Relaxed point defects in CuY3O6 (P-1)

Each is one defect in a periodic cell, named by the atoms that it adds and removes. Nearby atoms may have rearranged, and its site needn't be the most stable one. Unless it was free, the lattice is the bulk crystal's, which may come from another functional.

One O vacancy (Cu8O47Y24, net moment 2 μB), relaxed in r2SCAN:
79
Lattice="-5.5332 -5.269 -6.6522 5.7727 -5.5151 6.7715 3.0045 -16.4828 20.2054" pbc="T T T"
O -2.68 -6.415 -1.359
O -2.643 -9.163 -0.601
Cu 0.087 -5.367 0.042
Cu -3.334 -10.739 0.093
Cu 0.266 -10.773 0.184
O -0.613 -6.894 0.847
O -0.682 -4.335 1.316
O -0.373 -9.603 1.586
Y -2.325 -8.306 1.624
Y 1.086 -2.864 1.572
Y -0.709 -11.065 3.219
O -2.475 -12.293 3.285
O 1.262 -12.128 3.347
O 1.155 -7.16 3.291
Y -0.642 -5.529 3.264
O 1.157 -4.124 3.494
Y -2.265 -13.405 5.293
Y 1.314 -13.395 5.277
O -0.533 -11.88 5.378
Y 1.163 -7.899 5.38
O 2.94 -6.477 5.402
O 2.864 -9.315 5.949
O -0.534 -9.285 6.022
O -0.457 -14.655 6.147
Cu 2.281 -10.919 6.735
Cu -1.135 -16.257 6.847
Cu -1.248 -10.882 6.751
O 1.647 -12.505 7.479
O 1.497 -7.072 7.452
O 5 -7.083 7.749
O 1.54 -9.925 8.097
O -1.892 -15.265 8.197
O 1.677 -15.257 8.197
Y 3.265 -8.471 8.309
Y -0.152 -13.74 8.356
O -0.124 -17.668 10.047
O 3.324 -12.364 10.001
O -0.243 -12.261 9.995
Y 1.574 -10.941 10.207
Y 1.646 -16.275 10.257
O -0.084 -14.874 10.338
O 3.432 -9.614 10.281
O 3.495 -15.015 10.351
Y 0.005 -18.848 11.959
Y 3.404 -13.489 11.964
O 5.151 -11.964 12.137
O 1.713 -17.359 12.232
O 1.582 -12.058 12.169
O -1.829 -20.144 12.63
O 1.735 -20.094 12.83
O 1.615 -14.771 12.755
Cu 0.954 -16.325 13.519
Cu 1.02 -21.716 13.639
O 3.855 -17.991 14.246
O 3.752 -12.616 14.182
O 0.319 -17.84 14.362
O 3.775 -15.4 14.886
O 0.156 -20.568 15.032
Y 1.947 -13.897 15.008
Y 2.048 -19.279 15.108
Y 5.486 -13.911 15.086
Y 0.467 -22.02 16.702
O 2.24 -23.24 16.804
O 2.015 -17.827 16.762
Y 3.764 -16.377 17.048
O 5.603 -15.034 17.018
Y 3.92 -21.748 17.077
O 2.069 -20.471 17.066
Y 2.138 -24.409 18.726
Y 1.987 -18.982 18.688
Y 5.604 -18.934 18.738
O 3.764 -17.627 18.956
O 3.927 -22.939 19.052
O 3.768 -20.315 19.459
O 5.923 -18.048 21.24
Y 4.244 -24.617 21.539
O 5.911 -20.815 21.555
Y 5.966 -22.037 23.471
O 7.658 -20.592 23.732
